Relaxed structures from a DFT study of Th at the coincidence interface of Ir(111) with Ti-terminated TiN(111)

They can include metastable forms and reference structures, such as a clean host or a free molecule. Learned potentials proposed many of the starting structures, and made any amorphous part.

A periodic cell (Ir95N39ThTi52), relaxed in r2SCAN with the first 42 atoms held:
187
Lattice="10.8748 0 0 -5.4374 9.4178 0 5.4374 -3.1393 22.7769" pbc="T T T"
N 8.325 -2.415 18.509
N 11.258 -1.698 18.538
N 14.237 -1.001 18.509
N 6.295 -0.256 18.518
N 9.211 0.513 18.538
N 12.149 1.181 18.538
N 10.056 3.412 18.509
N 2.066 4.091 18.518
N 7.945 5.579 18.518
N -0.002 6.277 18.484
N 4.222 1.892 18.575
N 7.121 2.71 18.575
N 4.963 4.812 18.575
Ti 12.946 -2.128 19.702
Ti 5.066 -1.48 19.694
Ti 7.995 -0.733 19.702
Ti 10.873 -0.001 19.678
Ti 2.955 0.66 19.691
Ti 5.984 1.402 19.691
Ti 8.822 2.229 19.691
Ti 11.678 2.857 19.702
Ti 3.658 3.531 19.691
Ti 6.664 4.481 19.691
Ti 9.62 5.127 19.694
Ti 1.621 5.767 19.694
Ti 4.53 6.526 19.691
Ir 9.544 -0.803 21.832
Ir 12.232 -0.751 21.832
Ir 10.843 1.551 21.832
Ir -0.002 6.277 21.841
Ir 4.015 -0.765 21.875
Ir 6.721 -0.771 21.879
Ir 8.104 1.493 21.891
Ir 2.676 1.65 21.891
Ir 9.526 3.86 21.875
Ir 1.407 3.979 21.879
Ir 8.178 6.206 21.879
Ir 2.766 6.319 21.875
Ir 5.526 6.272 21.891
Ir 5.365 1.597 22.014
Ir 6.806 3.848 22.014
Ir 4.136 3.97 22.014
Ir -0.028 1.555 1.364
Ir 2.696 1.565 1.35
Ir 5.459 1.563 1.351
Ir 8.16 1.55 1.352
Ir -1.407 3.919 1.397
Ir 1.315 3.894 1.389
Ir 4.064 3.899 1.353
Ir 6.782 3.94 1.356
Ir 2.737 6.235 1.393
Ir -2.725 6.319 1.394
Ir -0.005 6.273 1.435
Ir 5.444 6.287 1.354
Ir 1.397 8.606 1.386
Ir 4.095 8.614 1.373
Ir -4.081 8.652 1.366
Ir -1.343 8.663 1.396
Ir 1.371 0.797 3.54
Ir 6.776 0.789 3.545
Ir 4.09 5.447 3.546
Ir 4.075 0.793 3.584
Ir 9.506 0.769 3.57
Ir -0.024 3.123 3.586
Ir 2.711 3.129 3.582
Ir 5.434 3.129 3.579
Ir 8.136 3.126 3.586
Ir -1.375 5.489 3.6
Ir 1.359 5.472 3.598
Ir 6.791 5.488 3.585
Ir 0.004 7.849 3.597
Ir 2.731 7.824 3.58
Ir 5.442 7.838 3.574
Ir -2.723 7.86 3.589
Ir 2.717 0.001 5.787
Ir 5.444 0.006 5.78
Ir 8.145 -0.001 5.754
Ir 10.884 0.002 5.759
Ir 1.357 2.329 5.785
Ir 4.077 2.339 5.811
Ir 6.788 2.348 5.791
Ir 9.505 2.334 5.801
Ir -0.012 4.687 5.787
Ir 2.721 4.675 5.787
Ir 5.423 4.692 5.795
Ir 8.135 4.708 5.798
Ir 4.073 7.029 5.764
Ir -1.369 7.064 5.787
Ir 1.373 7.051 5.788
Ir 6.772 7.068 5.807
Ir 4.104 -0.77 8.006
Ir 6.736 -0.798 7.952
Ir 12.327 -0.783 8.025
Ir 2.728 1.562 8.039
Ir 5.449 1.571 8.024
Ir 8.11 1.646 8.019
Ir 10.889 1.636 8.006
Ir 1.341 3.882 8.008
Ir 4.075 3.887 8.028
Ir 6.777 3.917 8.036
Ir 9.473 3.929 8.001
Ir 2.671 6.157 7.994
Ir 5.473 6.182 8.021
Ir -0.008 6.257 7.957
Ir 8.141 6.295 7.991
Th 9.519 -0.811 8.233
Ir 1.289 5.417 10.198
Ir -1.373 5.533 10.161
Ir 0.048 7.789 10.161
Ir 6.857 0.714 10.3
Ir 4.15 0.75 10.311
Ir -0.093 3.131 10.304
Ir 2.674 3.081 10.317
Ir 8.13 3.169 10.333
Ir 4.048 5.434 10.314
Ir 6.81 5.519 10.31
Ir -2.657 7.899 10.31
Ir 1.319 0.78 10.354
Ir 5.438 3.117 10.351
Ir 2.661 7.671 10.505
Ir 9.505 0.799 10.551
Ir 5.564 7.801 10.556
Ti 4.902 -1.399 12.499
Ti 2.88 0.737 12.485
Ti 5.811 1.481 12.491
Ti 0.904 2.895 12.507
Ti 3.811 3.647 12.499
Ti 6.682 4.293 12.503
Ti 9.643 4.954 12.507
Ti 1.758 5.87 12.545
Ti 7.491 7.19 12.527
Ti 7.947 -0.636 12.585
Ti 10.875 -0.004 12.575
Ti 8.804 2.159 12.559
Ti 4.602 6.549 12.55
N 0.464 4.604 13.634
N -1.681 6.716 13.623
N 1.212 7.529 13.637
N 9.601 -1.183 13.707
N 12.547 -0.513 13.674
N 4.58 0.26 13.673
N 7.507 1.021 13.71
N 10.495 1.712 13.687
N 2.545 2.415 13.687
N 5.433 3.141 13.71
N 8.362 3.855 13.69
N 3.357 5.318 13.696
N 6.25 6.005 13.693
Ti -0.007 6.287 14.826
Ti 11.281 -1.699 14.899
Ti 3.334 -0.973 14.861
Ti 6.258 -0.222 14.866
Ti 9.207 0.51 14.914
Ti 12.148 1.205 14.889
Ti 4.188 1.927 14.864
Ti 7.104 2.676 14.88
Ti 10.062 3.389 14.876
Ti 2.103 4.109 14.859
Ti 5.003 4.825 14.879
Ti 7.939 5.543 14.856
Ti 2.918 7.022 14.89
N 12.961 -2.184 16.099
N 5.014 -1.45 16.085
N 7.935 -0.708 16.109
N 10.879 0.003 16.113
N 2.938 0.713 16.108
N 5.854 1.458 16.122
N 8.789 2.195 16.116
N 11.726 2.899 16.101
N 3.764 3.614 16.121
N 6.683 4.352 16.124
N 9.622 5.076 16.087
N 1.665 5.798 16.09
N 4.585 6.517 16.118
Ti 6.683 -1.925 17.335
Ti 9.605 -1.198 17.327
Ti 12.546 -0.499 17.324
Ti 4.608 0.232 17.345
Ti 7.54 0.979 17.342
Ti 10.471 1.698 17.328
Ti 2.51 2.397 17.336
Ti 8.366 3.877 17.348
Ti 0.426 4.59 17.333
Ti 6.258 6.041 17.34
Ti 9.196 6.751 17.332
Ti 5.435 3.138 17.382
Ti 3.333 5.306 17.351

A periodic cell (Ir95N39ThTi52), relaxed in r2SCAN with the first 42 atoms held:
187
Lattice="10.8748 0 0 -5.4374 9.4178 0 5.4374 -3.1393 22.7769" pbc="T T T"
N 8.325 -2.415 18.509
N 11.258 -1.698 18.538
N 14.237 -1.001 18.509
N 6.295 -0.256 18.518
N 9.211 0.513 18.538
N 12.149 1.181 18.538
N 10.056 3.412 18.509
N 2.066 4.091 18.518
N 7.945 5.579 18.518
N -0.002 6.277 18.484
N 4.222 1.892 18.575
N 7.121 2.71 18.575
N 4.963 4.812 18.575
Ti 12.946 -2.128 19.702
Ti 5.066 -1.48 19.694
Ti 7.995 -0.733 19.702
Ti 10.873 -0.001 19.678
Ti 2.955 0.66 19.691
Ti 5.984 1.402 19.691
Ti 8.822 2.229 19.691
Ti 11.678 2.857 19.702
Ti 3.658 3.531 19.691
Ti 6.664 4.481 19.691
Ti 9.62 5.127 19.694
Ti 1.621 5.767 19.694
Ti 4.53 6.526 19.691
Ir 9.544 -0.803 21.832
Ir 12.232 -0.751 21.832
Ir 10.843 1.551 21.832
Ir -0.002 6.277 21.841
Ir 4.015 -0.765 21.875
Ir 6.721 -0.771 21.879
Ir 8.104 1.493 21.891
Ir 2.676 1.65 21.891
Ir 9.526 3.86 21.875
Ir 1.407 3.979 21.879
Ir 8.178 6.206 21.879
Ir 2.766 6.319 21.875
Ir 5.526 6.272 21.891
Ir 5.365 1.597 22.014
Ir 6.806 3.848 22.014
Ir 4.136 3.97 22.014
Ir -0.027 1.558 1.366
Ir 2.699 1.571 1.362
Ir 5.458 1.57 1.353
Ir 8.16 1.556 1.355
Ir -1.404 3.922 1.392
Ir 1.317 3.899 1.387
Ir 4.063 3.905 1.353
Ir 6.776 3.943 1.351
Ir 2.737 6.244 1.399
Ir -2.725 6.331 1.385
Ir -0.001 6.281 1.434
Ir 5.441 6.295 1.359
Ir 1.399 8.614 1.393
Ir 4.094 8.621 1.372
Ir -4.082 8.66 1.366
Ir -1.34 8.672 1.391
Ir 5.454 3.156 3.539
Ir 1.349 0.797 3.571
Ir 4.079 0.807 3.578
Ir 6.797 0.789 3.584
Ir 9.506 0.781 3.58
Ir -0.046 3.147 3.554
Ir 2.714 3.142 3.579
Ir 8.135 3.138 3.584
Ir -1.376 5.502 3.596
Ir 1.361 5.485 3.598
Ir 4.086 5.486 3.586
Ir 6.792 5.502 3.583
Ir 2.733 7.839 3.59
Ir -2.72 7.851 3.553
Ir 0.005 7.863 3.598
Ir 5.44 7.852 3.579
Ir 2.715 -0.005 5.763
Ir 5.446 0.021 5.799
Ir 8.169 0.011 5.8
Ir 10.877 0.013 5.805
Ir 1.334 2.359 5.758
Ir 4.093 2.362 5.776
Ir 6.797 2.373 5.796
Ir 9.503 2.367 5.789
Ir -0.024 4.705 5.774
Ir 2.712 4.686 5.802
Ir 5.435 4.712 5.791
Ir 8.134 4.724 5.803
Ir -1.376 7.077 5.772
Ir 1.367 7.067 5.788
Ir 4.076 7.066 5.802
Ir 6.786 7.076 5.784
Ir 4.167 -0.83 7.961
Ir 6.837 -0.779 7.999
Ir 9.515 -0.802 8.037
Ir 12.172 -0.841 8.005
Ir 5.536 1.569 8.013
Ir 8.146 1.588 8.049
Ir 10.762 1.571 8.027
Ir 6.774 3.943 8.025
Ir 9.467 3.948 8.011
Ir 1.288 3.965 7.967
Ir 4.115 3.981 7.987
Ir 2.716 6.243 8
Ir -0.008 6.282 7.962
Ir 5.422 6.27 8.045
Ir 8.128 6.315 7.996
Th 2.72 1.558 8.251
Ir 1.292 5.475 10.168
Ir -1.378 5.586 10.174
Ir 0.062 7.834 10.174
Ir 6.87 0.785 10.332
Ir -0.089 3.157 10.313
Ir 8.122 3.223 10.31
Ir 4.028 5.461 10.307
Ir 6.778 5.568 10.32
Ir 2.745 7.782 10.287
Ir -2.68 7.949 10.281
Ir 9.502 0.756 10.364
Ir 5.421 3.145 10.362
Ir 5.452 7.876 10.377
Ir 4.245 0.739 10.529
Ir 2.635 3.203 10.524
Ir 1.257 0.811 10.554
Ti 4.889 -1.41 12.514
Ti 7.913 -0.67 12.507
Ti 5.824 1.48 12.546
Ti 8.79 2.122 12.491
Ti 6.692 4.289 12.5
Ti 9.646 4.928 12.494
Ti 1.777 5.869 12.502
Ti 4.632 6.542 12.498
Ti 7.486 7.189 12.496
Ti 10.857 -0.02 12.559
Ti 2.867 0.734 12.571
Ti 0.877 2.864 12.56
Ti 3.839 3.642 12.566
N 0.47 4.599 13.626
N -1.69 6.703 13.619
N 1.215 7.512 13.618
N 9.587 -1.198 13.67
N 12.526 -0.531 13.688
N 4.584 0.248 13.708
N 7.515 0.988 13.701
N 10.468 1.684 13.682
N 2.544 2.413 13.73
N 5.448 3.134 13.738
N 8.364 3.836 13.677
N 3.366 5.321 13.69
N 6.257 6.002 13.687
Ti 7.945 5.54 14.848
Ti -0.003 6.27 14.813
Ti 11.277 -1.708 14.886
Ti 3.33 -0.989 14.876
Ti 6.264 -0.245 14.864
Ti 9.191 0.496 14.885
Ti 12.132 1.191 14.907
Ti 4.192 1.918 14.907
Ti 7.115 2.666 14.876
Ti 10.044 3.372 14.872
Ti 2.099 4.107 14.872
Ti 5.017 4.827 14.884
Ti 2.921 7.015 14.866
N 12.955 -2.194 16.098
N 5.015 -1.46 16.085
N 7.938 -0.718 16.1
N 10.867 -0.009 16.11
N 2.932 0.703 16.12
N 5.863 1.448 16.128
N 8.79 2.182 16.112
N 11.72 2.896 16.104
N 3.767 3.617 16.132
N 6.689 4.345 16.123
N 9.621 5.07 16.082
N 1.665 5.799 16.085
N 4.582 6.516 16.111
Ti 6.684 -1.93 17.331
Ti 9.605 -1.202 17.324
Ti 12.545 -0.503 17.328
Ti 7.54 0.974 17.338
Ti 10.469 1.695 17.326
Ti 2.508 2.395 17.343
Ti 8.365 3.874 17.346
Ti 0.424 4.587 17.331
Ti 3.333 5.306 17.348
Ti 6.256 6.041 17.338
Ti 9.198 6.747 17.33
Ti 4.61 0.228 17.354
Ti 5.436 3.138 17.389

A periodic cell (Ir95N39ThTi52), relaxed in r2SCAN with the first 42 atoms held:
187
Lattice="10.8748 0 0 -5.4374 9.4178 0 5.4374 -3.1393 22.7769" pbc="T T T"
N 8.325 -2.415 18.509
N 11.258 -1.698 18.538
N 14.237 -1.001 18.509
N 6.295 -0.256 18.518
N 9.211 0.513 18.538
N 12.149 1.181 18.538
N 10.056 3.412 18.509
N 2.066 4.091 18.518
N 7.945 5.579 18.518
N -0.002 6.277 18.484
N 4.222 1.892 18.575
N 7.121 2.71 18.575
N 4.963 4.812 18.575
Ti 12.946 -2.128 19.702
Ti 5.066 -1.48 19.694
Ti 7.995 -0.733 19.702
Ti 10.873 -0.001 19.678
Ti 2.955 0.66 19.691
Ti 5.984 1.402 19.691
Ti 8.822 2.229 19.691
Ti 11.678 2.857 19.702
Ti 3.658 3.531 19.691
Ti 6.664 4.481 19.691
Ti 9.62 5.127 19.694
Ti 1.621 5.767 19.694
Ti 4.53 6.526 19.691
Ir 9.544 -0.803 21.832
Ir 12.232 -0.751 21.832
Ir 10.843 1.551 21.832
Ir -0.002 6.277 21.841
Ir 4.015 -0.765 21.875
Ir 6.721 -0.771 21.879
Ir 8.104 1.493 21.891
Ir 2.676 1.65 21.891
Ir 9.526 3.86 21.875
Ir 1.407 3.979 21.879
Ir 8.178 6.206 21.879
Ir 2.766 6.319 21.875
Ir 5.526 6.272 21.891
Ir 5.365 1.597 22.014
Ir 6.806 3.848 22.014
Ir 4.136 3.97 22.014
Ir -0.025 1.559 1.369
Ir 2.701 1.571 1.354
Ir 5.46 1.573 1.362
Ir 8.162 1.557 1.353
Ir -1.412 3.92 1.386
Ir 1.323 3.897 1.386
Ir 4.066 3.905 1.352
Ir 6.779 3.949 1.353
Ir 2.741 6.244 1.395
Ir -2.728 6.329 1.389
Ir -0.002 6.287 1.428
Ir 5.442 6.295 1.361
Ir 1.4 8.614 1.387
Ir 4.097 8.622 1.373
Ir -4.08 8.66 1.371
Ir -1.342 8.672 1.392
Ir 2.692 3.153 3.545
Ir 8.156 3.151 3.549
Ir 1.35 0.797 3.577
Ir 4.078 0.807 3.579
Ir 6.798 0.789 3.578
Ir 9.508 0.782 3.578
Ir -0.023 3.135 3.588
Ir 5.436 3.145 3.575
Ir -1.374 5.501 3.594
Ir 1.36 5.487 3.593
Ir 4.088 5.488 3.585
Ir 6.792 5.502 3.584
Ir 0.008 7.838 3.563
Ir 2.735 7.84 3.587
Ir -2.721 7.874 3.585
Ir 5.444 7.854 3.582
Ir 2.724 0.016 5.799
Ir 5.446 -0.003 5.759
Ir 8.164 0.016 5.797
Ir 10.875 0.008 5.805
Ir 1.353 2.356 5.786
Ir 4.063 2.367 5.768
Ir 6.809 2.373 5.777
Ir 9.51 2.368 5.79
Ir -0.012 4.707 5.787
Ir 2.707 4.698 5.784
Ir 5.425 4.707 5.808
Ir 8.143 4.723 5.785
Ir -1.364 7.074 5.772
Ir 1.362 7.064 5.772
Ir 4.078 7.07 5.804
Ir 6.78 7.08 5.799
Ir 4.057 -0.836 7.957
Ir 6.892 -0.85 7.976
Ir 9.536 -0.793 8.042
Ir 12.242 -0.76 8.04
Ir 2.637 1.576 8.009
Ir 8.241 1.574 8.005
Ir 1.33 3.904 7.996
Ir 4.035 3.982 7.993
Ir 6.81 4.026 7.999
Ir 9.477 3.957 8.002
Ir 0 6.285 7.953
Ir 2.72 6.252 8.011
Ir 5.424 6.28 8.04
Ir 8.125 6.32 8.007
Ir 10.86 1.577 8.052
Th 5.457 1.575 8.233
Ir 0.054 7.858 10.146
Ir 1.298 5.476 10.172
Ir -1.369 5.585 10.174
Ir 9.545 0.766 10.344
Ir 2.683 3.124 10.298
Ir -0.082 3.166 10.297
Ir 8.132 3.218 10.296
Ir 4.021 5.462 10.311
Ir 6.784 5.569 10.34
Ir 2.757 7.782 10.318
Ir -2.679 7.934 10.295
Ir 1.349 0.821 10.396
Ir 5.471 7.883 10.357
Ir 6.932 0.738 10.538
Ir 4.129 0.778 10.54
Ir 5.445 3.224 10.534
Ti 4.899 -1.402 12.502
Ti 10.87 -0.007 12.526
Ti 8.784 2.117 12.493
Ti 0.892 2.875 12.506
Ti 3.789 3.633 12.538
Ti 6.711 4.292 12.546
Ti 9.646 4.936 12.496
Ti 1.779 5.865 12.504
Ti 4.639 6.546 12.493
Ti 7.493 7.181 12.505
Ti 7.934 -0.687 12.551
Ti 2.847 0.716 12.573
Ti 5.791 1.482 12.589
N 0.467 4.596 13.619
N -1.684 6.705 13.62
N 1.217 7.513 13.625
N 9.605 -1.196 13.671
N 12.522 -0.53 13.679
N 4.575 0.239 13.722
N 7.513 0.986 13.723
N 10.478 1.691 13.661
N 2.536 2.406 13.705
N 5.429 3.147 13.749
N 8.371 3.832 13.685
N 3.369 5.321 13.687
N 6.256 6.004 13.697
Ti -0.001 6.272 14.813
Ti 11.274 -1.703 14.88
Ti 3.329 -0.992 14.877
Ti 6.264 -0.244 14.877
Ti 9.203 0.498 14.889
Ti 12.126 1.197 14.896
Ti 4.18 1.924 14.909
Ti 7.115 2.661 14.89
Ti 10.046 3.371 14.859
Ti 2.095 4.104 14.861
Ti 5.01 4.825 14.882
Ti 7.949 5.54 14.858
Ti 2.928 7.005 14.87
N 12.954 -2.194 16.101
N 5.014 -1.463 16.087
N 7.942 -0.718 16.101
N 10.871 -0.007 16.109
N 2.927 0.704 16.119
N 5.858 1.449 16.135
N 8.793 2.183 16.113
N 11.72 2.896 16.098
N 3.761 3.617 16.128
N 6.688 4.347 16.127
N 9.624 5.067 16.082
N 1.667 5.796 16.083
N 4.583 6.517 16.114
Ti 6.685 -1.931 17.333
Ti 9.604 -1.201 17.325
Ti 12.545 -0.503 17.325
Ti 7.541 0.975 17.343
Ti 10.469 1.696 17.323
Ti 2.508 2.394 17.343
Ti 8.366 3.875 17.349
Ti 0.425 4.587 17.328
Ti 3.332 5.304 17.348
Ti 6.256 6.041 17.34
Ti 9.199 6.748 17.333
Ti 4.608 0.228 17.354
Ti 5.436 3.138 17.391

A periodic cell (Ir95N39ThTi52), relaxed in r2SCAN with the first 42 atoms held:
187
Lattice="10.8748 0 0 -5.4374 9.4178 0 5.4374 -3.1393 22.7769" pbc="T T T"
N 8.325 -2.415 18.509
N 11.258 -1.698 18.538
N 14.237 -1.001 18.509
N 6.295 -0.256 18.518
N 9.211 0.513 18.538
N 12.149 1.181 18.538
N 10.056 3.412 18.509
N 2.066 4.091 18.518
N 7.945 5.579 18.518
N -0.002 6.277 18.484
N 4.222 1.892 18.575
N 7.121 2.71 18.575
N 4.963 4.812 18.575
Ti 12.946 -2.128 19.702
Ti 5.066 -1.48 19.694
Ti 7.995 -0.733 19.702
Ti 10.873 -0.001 19.678
Ti 2.955 0.66 19.691
Ti 5.984 1.402 19.691
Ti 8.822 2.229 19.691
Ti 11.678 2.857 19.702
Ti 3.658 3.531 19.691
Ti 6.664 4.481 19.691
Ti 9.62 5.127 19.694
Ti 1.621 5.767 19.694
Ti 4.53 6.526 19.691
Ir 9.544 -0.803 21.832
Ir 12.232 -0.751 21.832
Ir 10.843 1.551 21.832
Ir -0.002 6.277 21.841
Ir 4.015 -0.765 21.875
Ir 6.721 -0.771 21.879
Ir 8.104 1.493 21.891
Ir 2.676 1.65 21.891
Ir 9.526 3.86 21.875
Ir 1.407 3.979 21.879
Ir 8.178 6.206 21.879
Ir 2.766 6.319 21.875
Ir 5.526 6.272 21.891
Ir 5.365 1.597 22.014
Ir 6.806 3.848 22.014
Ir 4.136 3.97 22.014
Ir -0.012 1.558 1.366
Ir 2.714 1.573 1.353
Ir 5.47 1.575 1.352
Ir 8.168 1.553 1.351
Ir -1.395 3.926 1.392
Ir 1.332 3.9 1.391
Ir 4.075 3.905 1.359
Ir 6.79 3.946 1.355
Ir 2.752 6.243 1.398
Ir -2.715 6.326 1.387
Ir 0.01 6.28 1.43
Ir 5.453 6.293 1.36
Ir 1.411 8.612 1.387
Ir 4.108 8.62 1.368
Ir -4.067 8.66 1.364
Ir -1.327 8.673 1.399
Ir 1.353 0.809 3.542
Ir 6.839 0.8 3.544
Ir 4.102 0.805 3.581
Ir 9.528 0.777 3.583
Ir -0.002 3.136 3.587
Ir 2.736 3.141 3.582
Ir 5.454 3.142 3.583
Ir 8.157 3.137 3.586
Ir -1.356 5.475 3.563
Ir 1.381 5.487 3.596
Ir 4.109 5.486 3.585
Ir 6.811 5.5 3.581
Ir 2.754 7.841 3.587
Ir -2.7 7.872 3.576
Ir 0.028 7.864 3.592
Ir 5.463 7.851 3.575
Ir 2.726 0.015 5.76
Ir 5.492 0.02 5.775
Ir 8.194 0.016 5.794
Ir 10.898 0.01 5.789
Ir 1.373 2.342 5.78
Ir 4.105 2.342 5.812
Ir 6.827 2.365 5.797
Ir 9.535 2.36 5.799
Ir 0.01 4.705 5.772
Ir 2.744 4.695 5.797
Ir 5.454 4.714 5.805
Ir 8.168 4.719 5.779
Ir -1.337 7.059 5.753
Ir 1.394 7.074 5.788
Ir 4.108 7.067 5.799
Ir 6.819 7.084 5.797
Ir 0.1 6.219 7.937
Ir 6.952 -0.787 7.995
Ir 9.567 -0.793 8.048
Ir 12.189 -0.77 8.007
Ir 2.715 1.65 8.009
Ir 8.184 1.595 8.031
Ir 10.88 1.579 8.038
Ir 5.523 1.659 8.014
Ir 1.365 3.899 7.993
Ir 4.11 3.908 8.019
Ir 6.811 3.945 8.033
Ir 9.508 3.949 7.992
Ir 2.771 6.245 7.995
Ir 8.116 6.235 7.959
Ir 5.466 6.272 8.039
Th 4.138 -0.767 8.213
Ir -1.311 5.6 10.137
Ir 1.383 5.451 10.158
Ir 6.905 0.804 10.304
Ir 2.71 3.134 10.298
Ir -0.038 3.172 10.284
Ir 8.185 3.241 10.303
Ir 4.098 5.462 10.289
Ir 6.853 5.587 10.343
Ir 2.852 7.78 10.289
Ir 1.392 0.82 10.371
Ir 9.567 0.77 10.351
Ir 5.496 3.17 10.358
Ir 5.528 7.881 10.379
Ir 4.197 0.883 10.528
Ir 0.252 7.79 10.452
Ir -2.633 7.936 10.525
Ti 7.869 -0.673 12.499
Ti 10.849 -0.012 12.519
Ti 5.812 1.464 12.535
Ti 8.778 2.116 12.48
Ti 0.89 2.874 12.502
Ti 3.809 3.645 12.495
Ti 6.678 4.284 12.503
Ti 9.607 4.944 12.484
Ti 1.725 5.877 12.514
Ti 4.601 6.552 12.504
Ti 4.847 -1.399 12.608
Ti 2.843 0.703 12.574
Ti 7.447 7.186 12.586
N 0.442 4.597 13.609
N 9.568 -1.187 13.656
N 12.498 -0.517 13.702
N 4.562 0.264 13.736
N 7.5 0.987 13.694
N 10.466 1.693 13.653
N 2.535 2.415 13.689
N 5.42 3.13 13.715
N 8.348 3.83 13.674
N 3.339 5.322 13.665
N 6.224 5.992 13.708
N 9.157 6.685 13.664
N 1.198 7.513 13.663
Ti 10.038 3.372 14.846
Ti 2.086 4.105 14.847
Ti -0.022 6.261 14.837
Ti 11.248 -1.697 14.896
Ti 3.306 -0.983 14.911
Ti 6.254 -0.237 14.879
Ti 9.181 0.497 14.869
Ti 12.115 1.198 14.896
Ti 4.173 1.928 14.894
Ti 7.101 2.661 14.87
Ti 4.988 4.822 14.87
Ti 7.921 5.52 14.876
Ti 2.911 7.015 14.872
N 12.938 -2.196 16.11
N 5.005 -1.459 16.101
N 7.934 -0.715 16.099
N 10.856 -0.002 16.106
N 2.918 0.714 16.122
N 5.852 1.454 16.128
N 8.782 2.183 16.104
N 11.712 2.899 16.094
N 3.75 3.618 16.123
N 6.671 4.337 16.124
N 9.612 5.061 16.085
N 1.66 5.794 16.083
N 4.569 6.513 16.111
Ti 6.678 -1.929 17.334
Ti 9.597 -1.2 17.324
Ti 12.54 -0.501 17.328
Ti 7.538 0.976 17.339
Ti 10.463 1.694 17.319
Ti 2.505 2.397 17.34
Ti 8.364 3.873 17.347
Ti 0.421 4.582 17.328
Ti 3.327 5.304 17.346
Ti 6.248 6.04 17.337
Ti 9.193 6.748 17.341
Ti 4.605 0.231 17.356
Ti 5.434 3.139 17.384
